Relaxed structures from a DFT study of interstitial H in a stack of amorphous Al2O3 between TiN(001) electrodes

They can include metastable forms and reference structures, such as a clean host or a free molecule. Learned potentials proposed many of the starting structures, and made any amorphous part.

A periodic cell (Al68HN65O102Ti65), relaxed in r2SCAN:
301
Lattice="10.79 0 0 0 10.79 0 0.0712 -0.8978 25.9764" pbc="T T T"
N 6.676 0.224 0.048
N 8.295 2.714 0.024
Ti 10.277 3.116 0.013
Ti 1.209 5.702 0.024
Ti 9.508 7.318 0.044
N 0.833 7.706 0.016
N 9.12 9.348 0.033
Ti 8.698 0.622 0.063
Ti 2.072 1.439 0.08
Ti 5.501 6.501 0.061
N 7.478 6.909 0.074
Ti 2.897 8.161 0.096
Ti 7.117 8.982 0.127
Ti 0.351 9.698 0.116
Ti 4.636 10.629 0.093
Ti 1.662 3.562 2.038
N 3.742 3.975 2.04
Ti 3.332 6.042 2.01
Ti 6.653 0.247 2.148
Ti 0.008 1.084 2.099
N 2.083 1.487 2.095
Ti 4.153 1.909 2.057
N 6.232 2.314 2.082
Ti 8.309 2.728 2.134
N 10.378 3.147 2.075
Ti 5.82 4.389 2.095
N 7.887 4.796 2.103
Ti 9.954 5.203 2.075
N 1.251 5.63 2.067
N 5.405 6.461 2.109
Ti 7.468 6.864 2.144
N 9.55 7.281 2.132
Ti 0.849 7.692 2.123
N 2.908 8.12 2.122
Ti 4.982 8.54 2.091
N 7.057 8.952 2.126
Ti 2.495 10.198 2.087
N 4.574 10.62 2.116
N 8.729 0.649 2.153
Ti 9.14 9.353 2.167
N 0.423 9.779 2.156
N 0.054 1.148 4.16
Ti 2.089 1.487 4.18
N 4.162 1.903 4.2
Ti 6.233 2.31 4.231
N 8.312 2.719 4.226
Ti 10.385 3.162 4.191
N 1.673 3.564 4.187
Ti 3.741 3.975 4.187
N 5.815 4.386 4.2
Ti 7.884 4.8 4.229
N 9.965 5.212 4.201
Ti 1.264 5.636 4.203
N 3.323 6.045 4.196
Ti 5.381 6.457 4.203
N 7.469 6.871 4.244
Ti 2.914 8.12 4.208
N 4.981 8.537 4.202
N 9.084 9.287 4.223
N 2.49 10.198 4.21
Ti 4.561 10.619 4.212
N 6.658 0.238 4.251
Ti 8.75 0.646 4.278
Ti 9.552 7.264 4.255
N 0.829 7.706 4.254
Ti 7.049 8.946 4.258
Ti 0.414 9.783 4.253
H 9.969 -0.173 5.34
N 4.564 -0.178 6.309
Ti 10.778 1.047 6.321
N 2.068 1.484 6.299
Ti 4.149 1.917 6.33
N 6.227 2.318 6.309
Ti 8.306 2.742 6.333
N 10.388 3.14 6.343
Ti 1.667 3.577 6.331
N 3.733 3.97 6.285
Ti 5.784 4.386 6.302
N 7.89 4.808 6.325
Ti 9.994 5.226 6.316
N 1.257 5.624 6.318
N 5.395 6.461 6.309
N 2.912 8.108 6.338
Ti 4.972 8.528 6.32
N 7.065 8.948 6.344
Ti 2.511 10.193 6.337
Ti 6.62 0.221 6.356
N 8.63 0.709 6.449
Ti 3.323 6.024 6.372
Ti 7.477 6.882 6.361
N 9.549 7.296 6.366
Ti 0.844 7.665 6.374
Ti 9.15 9.388 6.358
N 0.503 9.707 6.42
Ti 4.494 -0.241 8.347
Ti 2.01 1.412 8.329
Ti 6.29 2.397 8.325
Ti 3.804 3.966 8.325
Ti 5.397 6.452 8.341
Ti 8.806 0.729 8.426
Ti 10.299 3.191 8.425
N 5.823 4.385 8.437
Ti 7.897 4.764 8.352
N 9.96 5.238 8.415
Ti 1.221 5.652 8.361
Ti 9.567 7.224 8.38
Ti 2.962 8.175 8.415
N 4.985 8.532 8.447
Ti 6.975 8.939 8.364
Ti 0.476 9.779 8.396
N 10.797 1.072 8.495
N 4.152 1.899 8.507
N 8.308 2.74 8.508
N 1.653 3.572 8.497
N 2.483 10.199 8.49
N 6.635 0.236 8.553
N 3.356 6.031 8.594
N 7.473 6.869 8.61
N 9.144 9.35 8.593
N 0.822 7.686 8.673
Al 6.569 0.362 10.427
Al 4.126 1.902 10.434
Al 1.635 3.506 10.427
O 3.526 3.885 10.45
O 4.651 -0.052 10.476
O 2.192 1.603 10.463
O 6.091 2.23 10.491
O 10.605 3.568 10.513
Al 3.537 5.878 10.509
Al 7.212 6.819 10.507
O 7.223 8.804 10.518
O 8.515 0.345 10.607
O 7.869 5.005 10.628
O 5.404 6.415 10.63
O 2.823 8.112 10.565
Al 9.137 9.314 10.58
O 0.292 9.609 10.625
Al 0.922 7.771 10.701
O 1.569 5.799 10.751
O 9.671 7.489 10.886
Al 1.226 0.237 11.19
Al 6.832 3.647 11.318
Al 9.371 4.349 11.45
Al 3.777 9.385 11.372
O 8.355 2.898 11.943
O 10.726 1.13 12.043
Al 8.916 1.197 12.127
O 6.625 0.048 12.202
O 4.341 1.896 12.245
O 1.666 3.442 12.237
O 2.478 10.3 12.235
O 3.574 6.008 12.328
Al 6.86 9.002 12.324
O 7.267 7.096 12.378
O 5.057 8.616 12.424
Al 5.345 6.453 12.534
O 8.727 9.174 12.546
O 5.961 4.585 12.573
Al 1.826 5.882 12.564
Al 9.178 7.267 12.749
O 0.963 7.509 12.673
O 9.762 5.45 12.842
Al 3.106 2.79 12.999
Al 0.599 2.295 13.139
Al 5.531 0.956 13.219
O 2.053 1.615 13.848
O 8.875 0.644 13.852
O 1.48 5.026 14.042
Al 2.676 -0.161 14.101
O 4.496 -0.091 14.125
O 6.399 2.163 14.068
Al 5.709 3.706 14.07
O 10.12 2.953 14.166
O 3.913 3.665 14.282
O 5.193 7 14.294
Al 1.311 8.285 14.263
O 2.979 8.767 14.348
Al 4.777 8.82 14.381
Al 8.603 9.685 14.351
Al 10.591 4.68 14.479
O 6.782 9.412 14.516
O 9.304 7.972 14.58
O 0.794 9.98 14.665
Al 9.095 1.683 15.279
O 6.261 4.745 15.393
Al 2.616 4.087 15.473
O 9.405 5.459 15.547
Al 4.932 5.954 15.629
O 0.876 7.168 15.552
O 3.207 5.671 15.942
O 2.682 0.474 15.967
O 8.385 -0.115 16.146
O 0.92 3.96 16.05
Al 9.95 7.14 16.117
Al 0.969 0.089 16.154
Al 7.933 4.722 16.184
Al 6.437 10.089 16.243
O 8.114 2.886 16.285
O 4.907 9.076 16.289
O 10.571 1.428 16.365
O 5.801 1.018 16.63
Al 4.013 1.33 16.752
O 3.463 3.054 16.861
Al 1.817 6.253 16.937
O 5.175 6.539 17.242
O 9.868 8.61 17.239
Al 0.349 2.878 17.277
Al 6.814 2.258 17.417
Al 4.2 8.021 17.534
O 7.75 5.72 17.561
O 2.446 7.82 17.637
O 1.068 -0.595 17.8
O 0.183 6.547 17.76
O 7.055 9.431 17.847
Al 8.779 9.889 17.77
O 6.006 3.655 18.128
Al 0.737 8.399 18.111
Al 6.194 5.455 18.218
O 1.934 4.963 18.278
O 3.831 0.743 18.392
O 1.527 2.204 18.407
O 10.065 3.774 18.377
Al 2.85 3.488 18.586
Al 2.086 0.549 18.675
O 7.901 1.491 18.701
Al 0.217 5.277 19.084
O 4.761 8.101 19.202
Al 8.917 2.839 19.353
Al 6.308 8.891 19.362
O 9.273 9.962 19.516
O 5.467 5.51 19.822
O 0.476 8.322 19.872
O 9.641 6.171 20.025
O 5.732 1.91 20.08
O 3.741 3.322 20.099
O 7.755 3.883 20.134
O 5.76 -0.474 20.177
Al 4.324 0.738 20.207
Al 6.989 0.784 20.198
Al 5.701 3.684 20.155
O 7.543 7.988 20.179
Al 9.434 8.012 20.241
O 2.482 0.23 20.278
O 10.015 1.947 20.42
Al 4.504 6.844 20.518
O 0.913 4.474 20.6
O 2.777 6.729 20.689
Al 9.659 0.246 20.93
Al 8.651 5.117 21.047
Al 1.714 8.041 21.141
Al 0.204 3.06 21.488
O 7.987 0.368 21.575
Al 1.653 5.42 21.935
O 5.359 7.563 21.879
O 0.175 0.038 22.024
Al 2.027 0.378 21.974
O 3.993 1.108 21.981
O 1.733 2.319 22.041
Al 3.777 3.097 22.029
O 5.569 3.702 21.983
Al 7.276 7.689 21.974
O 9.164 8.197 22
O 9.664 4.093 22.063
O 7.489 5.91 22.064
O 2.383 9.318 22.097
O 0.823 6.949 22.226
O 3.228 4.833 22.447
Al 6.606 4.673 23.064
Al 10.348 7.672 23.224
Al 7.41 -0.202 23.279
O 6.838 8.826 23.337
O 0.955 4.416 23.56
Al 5.068 8.159 23.604
Al 4.427 0.883 23.783
O 6.215 0.97 23.825
O 3.569 2.647 23.843
Al 9.792 4.493 23.84
Al 10.731 0.131 23.882
O 1.992 0.357 23.856
O 10.684 2.021 23.924
Al 1.628 2.654 23.91
Al 3.73 5.635 23.918
O 5.484 5.71 23.94
O 3.307 7.399 23.858
Al 2.462 9.199 23.901
O 4.297 9.781 23.902
O 8.973 -0.224 24.014
O 7.975 4.045 23.982
O 9.655 6.292 24.002
O 0.511 8.983 24
N 3.384 5.17 25.711
N 4.237 0.976 25.831
N 10.02 4.297 25.826
N 5.136 7.712 25.804
N 0.072 0.147 25.928
N 1.733 2.657 25.855
N 5.887 3.49 25.925
N 2.541 9.276 25.895
Ti 6.377 1.404 25.958
Ti 3.901 3.059 25.952
Ti 7.888 3.874 25.961

A periodic cell (Al68HN65O102Ti65), relaxed in r2SCAN:
301
Lattice="10.79 0 0 0 10.79 0 0.0712 -0.8978 25.9764" pbc="T T T"
N 6.678 0.219 0.048
N 8.296 2.713 0.022
Ti 10.272 3.109 0.013
Ti 1.212 5.701 0.024
N 0.835 7.704 0.017
N 9.122 9.345 0.041
Ti 8.701 0.616 0.068
Ti 2.069 1.428 0.069
Ti 5.503 6.505 0.065
N 7.484 6.908 0.086
Ti 9.515 7.317 0.055
Ti 2.903 8.154 0.097
Ti 7.122 8.979 0.137
Ti 0.354 9.694 0.12
Ti 4.639 10.624 0.093
Ti 1.714 3.522 1.882
N 3.752 3.971 2.037
Ti 3.325 6.038 2.015
Ti 6.646 0.248 2.149
N 8.726 0.649 2.148
Ti 0.008 1.092 2.113
N 2.08 1.477 2.103
Ti 4.141 1.903 2.062
N 6.229 2.314 2.08
Ti 8.311 2.725 2.123
N 10.39 3.136 2.094
Ti 5.811 4.388 2.092
N 7.893 4.795 2.11
Ti 9.977 5.194 2.11
N 1.265 5.619 2.085
N 5.407 6.462 2.114
N 9.558 7.278 2.145
Ti 0.849 7.689 2.114
N 2.911 8.126 2.123
Ti 4.99 8.543 2.097
N 7.062 8.954 2.134
Ti 2.498 10.209 2.077
N 4.572 10.62 2.115
Ti 7.48 6.867 2.155
Ti 9.141 9.354 2.177
N 0.426 9.778 2.152
H 1.009 4.011 3.597
N 10.783 1.059 4.231
Ti 2.078 1.434 4.201
N 4.152 1.908 4.201
Ti 6.247 2.317 4.231
N 8.271 2.715 4.232
N 1.691 3.542 4.232
Ti 3.786 3.989 4.2
N 5.817 4.395 4.203
Ti 7.869 4.806 4.24
N 9.973 5.209 4.218
N 3.328 6.061 4.207
Ti 5.381 6.468 4.212
Ti 2.923 8.144 4.213
N 4.992 8.544 4.208
Ti 0.419 9.767 4.243
N 2.497 10.2 4.21
Ti 4.563 10.623 4.21
N 6.642 0.232 4.254
Ti 8.717 0.639 4.261
Ti 10.238 3.084 4.263
Ti 1.274 5.793 4.287
N 7.474 6.881 4.254
Ti 9.543 7.284 4.267
N 0.829 7.737 4.263
Ti 7.061 8.95 4.267
N 9.126 9.364 4.284
N 4.557 -0.17 6.315
Ti 10.794 1.077 6.349
N 2.068 1.489 6.299
Ti 4.129 1.918 6.327
N 6.22 2.312 6.315
N 3.729 3.977 6.287
Ti 5.774 4.385 6.311
N 7.885 4.805 6.336
Ti 9.991 5.231 6.315
N 1.252 5.648 6.347
N 5.39 6.464 6.319
N 2.904 8.126 6.345
Ti 4.975 8.538 6.327
N 7.052 8.952 6.349
Ti 2.487 10.21 6.349
Ti 6.634 0.216 6.359
N 8.714 0.653 6.377
Ti 8.302 2.717 6.353
N 10.371 3.148 6.362
Ti 1.669 3.577 6.39
Ti 3.32 6.031 6.376
Ti 7.475 6.899 6.371
N 9.549 7.292 6.376
Ti 0.827 7.705 6.406
Ti 9.126 9.37 6.389
N 0.414 9.784 6.359
Ti 4.482 -0.236 8.348
Ti 2.004 1.423 8.337
Ti 6.297 2.393 8.328
Ti 3.803 3.968 8.327
Ti 5.391 6.456 8.347
Ti 8.803 0.716 8.418
Ti 10.29 3.185 8.437
N 5.824 4.386 8.443
Ti 7.89 4.759 8.355
N 9.955 5.244 8.42
Ti 1.215 5.665 8.37
Ti 9.556 7.231 8.394
Ti 2.948 8.189 8.42
Ti 6.968 8.941 8.375
Ti 0.461 9.792 8.392
N 10.79 1.072 8.513
N 4.151 1.903 8.509
N 8.303 2.734 8.518
N 1.648 3.579 8.516
N 4.976 8.537 8.452
N 2.473 10.207 8.495
N 6.635 0.235 8.55
N 3.353 6.038 8.598
N 7.466 6.871 8.616
N 9.134 9.35 8.602
N 0.813 7.697 8.675
Al 6.569 0.363 10.429
Al 4.125 1.904 10.437
Al 1.63 3.518 10.436
O 4.65 -0.049 10.478
O 2.193 1.609 10.47
O 6.089 2.231 10.49
O 10.599 3.572 10.523
O 3.527 3.89 10.456
Al 3.536 5.872 10.513
Al 7.207 6.82 10.513
O 7.217 8.808 10.525
O 8.511 0.348 10.609
O 7.864 5.008 10.633
O 5.399 6.417 10.634
O 2.811 8.123 10.567
Al 9.133 9.32 10.587
O 0.286 9.616 10.625
Al 0.915 7.784 10.704
O 1.567 5.798 10.754
O 9.669 7.494 10.888
Al 1.222 0.243 11.189
Al 6.827 3.649 11.319
Al 3.772 9.39 11.375
Al 9.364 4.353 11.457
O 8.348 2.901 11.948
O 10.722 1.133 12.045
Al 8.912 1.201 12.129
O 6.623 0.051 12.205
O 4.342 1.9 12.248
O 1.663 3.445 12.244
O 2.473 10.306 12.237
O 3.57 6.015 12.331
Al 6.857 9.006 12.333
O 7.264 7.1 12.382
O 5.052 8.62 12.427
Al 5.34 6.457 12.538
O 8.726 9.176 12.549
O 5.957 4.588 12.575
Al 1.822 5.891 12.568
O 0.956 7.515 12.675
O 9.756 5.454 12.846
Al 9.176 7.271 12.754
Al 3.104 2.791 13.001
Al 0.596 2.296 13.142
Al 5.53 0.959 13.223
O 8.873 0.647 13.853
O 2.05 1.617 13.852
O 1.476 5.035 14.044
Al 2.672 -0.158 14.102
O 4.493 -0.088 14.128
O 6.396 2.166 14.074
Al 5.707 3.708 14.072
O 10.117 2.956 14.167
O 3.911 3.667 14.284
O 5.19 7.003 14.296
Al 1.305 8.289 14.266
O 2.974 8.771 14.35
Al 4.772 8.822 14.383
Al 8.604 9.689 14.354
Al 10.59 4.682 14.481
O 6.782 9.414 14.514
O 9.302 7.974 14.583
O 0.787 9.983 14.667
Al 9.094 1.686 15.28
O 6.261 4.748 15.394
Al 2.617 4.087 15.477
O 9.404 5.46 15.55
Al 4.931 5.956 15.63
O 0.874 7.172 15.555
O 3.206 5.672 15.944
O 2.678 0.475 15.97
O 0.92 3.957 16.049
O 8.386 -0.116 16.146
Al 9.948 7.141 16.12
Al 0.966 0.09 16.156
Al 7.932 4.722 16.185
Al 6.438 10.088 16.243
O 8.112 2.886 16.285
O 4.906 9.077 16.288
O 10.569 1.429 16.367
O 5.802 1.017 16.63
Al 4.013 1.329 16.753
O 3.465 3.053 16.863
Al 1.817 6.255 16.938
O 5.176 6.541 17.242
O 9.866 8.609 17.241
Al 0.35 2.878 17.277
Al 6.814 2.257 17.418
Al 4.199 8.022 17.535
O 7.751 5.721 17.561
O 2.446 7.822 17.639
O 1.064 -0.595 17.802
O 0.183 6.547 17.762
O 7.055 9.43 17.846
Al 8.778 9.89 17.771
O 6.007 3.656 18.126
Al 0.735 8.399 18.111
Al 6.194 5.455 18.217
O 1.933 4.961 18.277
O 3.832 0.74 18.391
O 1.528 2.202 18.408
O 10.065 3.772 18.376
Al 2.85 3.486 18.588
Al 2.086 0.547 18.674
O 7.903 1.488 18.699
Al 0.217 5.274 19.084
O 4.761 8.101 19.203
Al 8.919 2.836 19.352
Al 6.31 8.889 19.36
O 9.272 9.962 19.516
O 5.469 5.509 19.821
O 0.475 8.322 19.873
O 9.641 6.169 20.024
O 5.733 1.908 20.076
O 3.744 3.322 20.099
O 7.756 3.88 20.13
O 5.763 -0.477 20.177
Al 4.326 0.732 20.205
Al 6.991 0.782 20.197
Al 5.706 3.682 20.152
O 7.544 7.986 20.178
Al 9.435 8.01 20.241
O 2.484 0.222 20.276
O 10.015 1.944 20.42
Al 4.504 6.842 20.516
O 0.912 4.47 20.599
O 2.777 6.726 20.686
Al 9.66 0.244 20.929
Al 8.651 5.114 21.045
Al 1.714 8.037 21.139
Al 0.201 3.058 21.491
O 7.988 0.367 21.575
Al 1.653 5.415 21.936
O 5.36 7.559 21.877
O 0.175 0.03 22.021
Al 2.027 0.371 21.971
O 3.996 1.103 21.978
O 1.733 2.311 22.035
Al 3.785 3.095 22.025
O 5.575 3.7 21.981
Al 7.277 7.687 21.972
O 9.165 8.192 22
O 9.659 4.09 22.063
O 7.49 5.908 22.064
O 2.385 9.312 22.096
O 0.824 6.945 22.227
O 3.231 4.831 22.447
Al 6.611 4.671 23.065
Al 10.349 7.667 23.224
Al 7.413 -0.204 23.278
O 6.838 8.826 23.332
O 0.952 4.411 23.547
Al 5.069 8.162 23.595
Al 4.432 0.881 23.781
O 6.22 0.969 23.828
O 3.577 2.643 23.834
Al 9.794 4.493 23.842
Al 10.731 0.125 23.88
O 1.99 0.349 23.853
O 10.681 2.015 23.918
Al 1.628 2.648 23.896
Al 3.736 5.633 23.916
O 5.489 5.705 23.943
O 3.315 7.397 23.858
Al 2.463 9.195 23.9
O 4.299 9.779 23.901
O 8.974 -0.23 24.017
O 7.978 4.047 23.989
O 9.658 6.291 24.011
O 0.511 8.979 24.002
N 3.389 5.168 25.711
N 4.243 0.973 25.829
N 1.737 2.654 25.819
N 10.026 4.294 25.835
N 5.14 7.707 25.812
N 0.071 0.144 25.933
Ti 3.915 3.064 25.936
N 5.897 3.491 25.925
N 2.545 9.268 25.893
Ti 6.387 1.403 25.956
Ti 7.89 3.875 25.967

A periodic cell (Al68HN65O102Ti65), relaxed in r2SCAN:
301
Lattice="10.79 0 0 0 10.79 0 0.0712 -0.8978 25.9764" pbc="T T T"
N 6.669 0.224 0.044
N 8.283 2.717 0.013
Ti 10.267 3.112 0.015
Ti 1.204 5.711 0.023
Ti 9.504 7.327 0.044
N 0.829 7.714 0.001
N 9.114 9.351 0.032
Ti 8.69 0.618 0.061
Ti 2.063 1.44 0.084
Ti 5.496 6.503 0.061
N 7.474 6.913 0.077
Ti 2.896 8.168 0.09
Ti 7.114 8.984 0.129
Ti 0.348 9.702 0.114
Ti 4.63 10.634 0.093
Ti 1.652 3.561 1.992
N 3.734 3.979 2.046
Ti 3.331 6.046 2.013
Ti 6.639 0.247 2.145
N 8.718 0.649 2.14
Ti 10.79 1.086 2.107
N 2.066 1.49 2.107
Ti 4.132 1.909 2.068
N 6.218 2.315 2.077
Ti 8.298 2.723 2.112
N 10.363 3.142 2.067
Ti 5.807 4.393 2.091
N 7.88 4.798 2.1
Ti 9.953 5.202 2.096
N 1.249 5.641 2.05
N 5.403 6.466 2.109
Ti 7.47 6.874 2.147
N 9.548 7.286 2.131
Ti 0.841 7.705 2.101
N 2.909 8.132 2.115
Ti 4.988 8.548 2.095
N 7.058 8.957 2.131
N 0.421 9.784 2.145
Ti 2.498 10.21 2.077
N 4.567 10.625 2.116
Ti 9.132 9.358 2.17
Ti 10.238 3.082 4.147
Ti 1.276 5.792 4.135
N 10.783 1.057 4.221
Ti 2.078 1.431 4.19
N 4.153 1.905 4.206
Ti 6.249 2.316 4.231
N 8.272 2.713 4.22
N 1.693 3.536 4.158
Ti 3.786 3.985 4.189
N 5.818 4.393 4.203
Ti 7.87 4.804 4.231
N 9.974 5.207 4.191
N 3.33 6.059 4.194
Ti 5.382 6.465 4.209
N 7.476 6.879 4.248
N 0.83 7.734 4.247
Ti 2.922 8.142 4.207
N 4.993 8.543 4.204
Ti 0.421 9.764 4.238
N 2.497 10.197 4.211
Ti 4.564 10.622 4.212
N 6.643 0.231 4.25
Ti 8.718 0.637 4.256
Ti 9.544 7.283 4.257
Ti 7.062 8.949 4.265
N 9.127 9.362 4.277
H 1.01 4.007 4.789
N 4.564 -0.178 6.316
Ti 10.803 1.081 6.343
N 2.083 1.474 6.306
Ti 4.139 1.91 6.333
N 6.232 2.309 6.312
Ti 8.319 2.716 6.345
N 10.398 3.139 6.338
N 3.749 3.968 6.294
Ti 5.78 4.379 6.31
N 7.898 4.799 6.326
Ti 10.02 5.216 6.299
N 1.27 5.621 6.306
N 5.396 6.457 6.314
N 2.909 8.116 6.337
Ti 4.98 8.529 6.322
N 7.059 8.945 6.346
Ti 2.489 10.205 6.349
Ti 6.643 0.212 6.357
N 8.725 0.649 6.37
Ti 3.313 6.018 6.374
Ti 7.487 6.89 6.363
N 9.561 7.279 6.363
Ti 0.837 7.686 6.399
Ti 9.137 9.363 6.381
N 0.422 9.776 6.351
Ti 1.726 3.537 6.496
Ti 4.492 -0.248 8.348
Ti 6.312 2.383 8.326
Ti 3.822 3.965 8.344
Ti 7.905 4.751 8.346
Ti 5.4 6.452 8.341
Ti 8.813 0.711 8.411
Ti 2.012 1.41 8.352
Ti 10.299 3.178 8.44
N 5.84 4.38 8.439
N 9.969 5.232 8.404
Ti 1.226 5.658 8.367
Ti 9.568 7.221 8.38
Ti 2.955 8.175 8.413
N 4.986 8.528 8.447
Ti 6.98 8.934 8.369
Ti 0.47 9.776 8.385
N 6.645 0.227 8.547
N 10.8 1.063 8.508
N 4.164 1.894 8.515
N 8.317 2.727 8.511
N 1.661 3.569 8.543
N 2.482 10.192 8.494
N 3.363 6.03 8.596
N 7.478 6.862 8.611
N 9.144 9.341 8.596
N 0.822 7.685 8.669
Al 6.579 0.355 10.427
Al 4.136 1.895 10.441
Al 1.64 3.516 10.449
O 4.661 -0.061 10.478
O 2.204 1.597 10.481
O 6.1 2.222 10.49
O 10.606 3.567 10.526
O 3.539 3.885 10.469
Al 3.542 5.883 10.515
Al 7.216 6.81 10.508
O 7.227 8.799 10.519
O 8.521 0.339 10.605
O 7.873 5 10.631
O 5.408 6.413 10.633
O 2.825 8.104 10.565
Al 9.143 9.312 10.581
O 0.296 9.606 10.621
Al 0.919 7.772 10.703
O 1.574 5.791 10.758
O 9.68 7.486 10.887
Al 1.23 0.232 11.193
Al 6.834 3.642 11.318
Al 3.782 9.377 11.373
Al 9.371 4.345 11.462
O 8.355 2.892 11.948
O 10.729 1.123 12.045
Al 8.918 1.191 12.128
O 6.634 0.044 12.204
O 2.482 10.289 12.237
O 4.353 1.89 12.251
O 1.668 3.438 12.253
O 3.579 6.014 12.335
Al 6.866 8.997 12.325
O 7.273 7.092 12.379
O 5.063 8.612 12.426
Al 5.352 6.45 12.539
O 8.733 9.169 12.547
O 5.965 4.581 12.576
Al 1.831 5.887 12.572
O 0.963 7.51 12.677
O 9.762 5.448 12.848
Al 9.184 7.265 12.754
Al 3.111 2.779 13.001
Al 0.6 2.285 13.145
Al 5.541 0.949 13.224
O 2.057 1.603 13.848
O 8.88 0.639 13.853
O 1.482 5.033 14.047
Al 2.681 -0.168 14.103
O 4.501 -0.096 14.126
O 6.403 2.159 14.076
Al 5.712 3.7 14.073
O 10.122 2.95 14.167
O 3.915 3.66 14.284
O 5.202 6.998 14.297
Al 1.312 8.283 14.268
O 2.982 8.761 14.353
Al 4.782 8.816 14.384
Al 8.608 9.682 14.351
Al 10.595 4.676 14.483
O 6.788 9.412 14.52
O 9.306 7.97 14.584
O 0.796 9.977 14.668
Al 9.093 1.676 15.283
O 6.263 4.741 15.395
Al 2.618 4.088 15.474
O 9.408 5.457 15.55
Al 4.936 5.952 15.632
O 0.877 7.168 15.556
O 3.21 5.671 15.945
O 2.685 0.471 15.97
O 0.922 3.955 16.049
O 8.388 -0.109 16.149
Al 9.951 7.138 16.121
Al 0.972 0.088 16.155
Al 7.936 4.719 16.186
Al 6.44 10.089 16.244
O 8.116 2.884 16.287
O 4.911 9.075 16.289
O 10.574 1.425 16.366
O 5.802 1.018 16.632
Al 4.014 1.33 16.755
O 3.464 3.054 16.863
Al 1.819 6.254 16.939
O 5.179 6.54 17.243
O 9.867 8.611 17.24
Al 0.349 2.877 17.277
Al 6.814 2.259 17.418
Al 4.201 8.021 17.534
O 7.753 5.719 17.561
O 2.447 7.821 17.639
O 1.067 -0.595 17.802
O 0.183 6.548 17.762
O 7.058 9.434 17.846
Al 8.781 9.893 17.771
O 6.006 3.656 18.128
Al 0.736 8.4 18.112
Al 6.196 5.455 18.219
O 1.932 4.962 18.278
O 3.831 0.743 18.394
O 1.527 2.203 18.408
O 10.065 3.774 18.376
Al 2.849 3.487 18.586
Al 2.086 0.549 18.676
O 7.9 1.493 18.702
Al 0.216 5.277 19.085
O 4.762 8.103 19.201
Al 8.916 2.841 19.353
Al 6.309 8.894 19.36
O 9.272 9.966 19.517
O 5.467 5.512 19.822
O 0.474 8.326 19.873
O 9.639 6.173 20.025
O 5.73 1.912 20.081
O 3.74 3.324 20.1
O 7.754 3.886 20.133
O 5.76 -0.473 20.177
Al 4.323 0.738 20.208
Al 6.988 0.786 20.197
Al 5.698 3.685 20.155
O 7.542 7.991 20.178
Al 9.433 8.014 20.241
O 2.481 0.231 20.279
O 10.012 1.949 20.421
Al 4.502 6.846 20.515
O 0.909 4.474 20.602
O 2.776 6.733 20.686
Al 9.656 0.249 20.93
Al 8.649 5.12 21.047
Al 1.713 8.043 21.14
Al 0.199 3.062 21.492
O 7.984 0.372 21.575
Al 1.647 5.42 21.938
O 5.357 7.565 21.877
O 0.172 0.04 22.023
Al 2.023 0.381 21.973
O 3.99 1.111 21.982
O 1.731 2.321 22.04
Al 3.774 3.1 22.029
O 5.566 3.704 21.983
Al 7.274 7.693 21.973
O 9.162 8.199 21.999
O 9.659 4.096 22.065
O 7.486 5.913 22.063
O 2.38 9.321 22.097
O 0.822 6.952 22.228
O 3.225 4.836 22.446
Al 6.603 4.677 23.062
Al 10.346 7.674 23.223
Al 7.405 -0.196 23.278
O 6.833 8.832 23.333
O 0.952 4.419 23.557
Al 5.063 8.168 23.596
Al 4.42 0.889 23.785
O 6.209 0.975 23.828
O 3.566 2.651 23.843
Al 9.79 4.496 23.843
Al 10.725 0.134 23.88
O 1.988 0.361 23.857
O 10.677 2.023 23.919
Al 1.623 2.654 23.909
Al 3.729 5.638 23.916
O 5.482 5.711 23.942
O 3.308 7.404 23.857
Al 2.458 9.206 23.9
O 4.293 9.787 23.903
O 8.967 -0.222 24.013
O 7.97 4.051 23.983
O 9.651 6.296 24.004
O 0.506 8.989 23.998
N 3.382 5.175 25.711
N 4.231 0.98 25.836
N 1.725 2.66 25.847
N 10.016 4.301 25.827
N 5.132 7.714 25.81
N 10.854 0.149 25.929
N 5.882 3.494 25.923
N 2.538 9.28 25.892
Ti 6.374 1.412 25.954
Ti 3.895 3.063 25.954
Ti 7.878 3.88 25.958
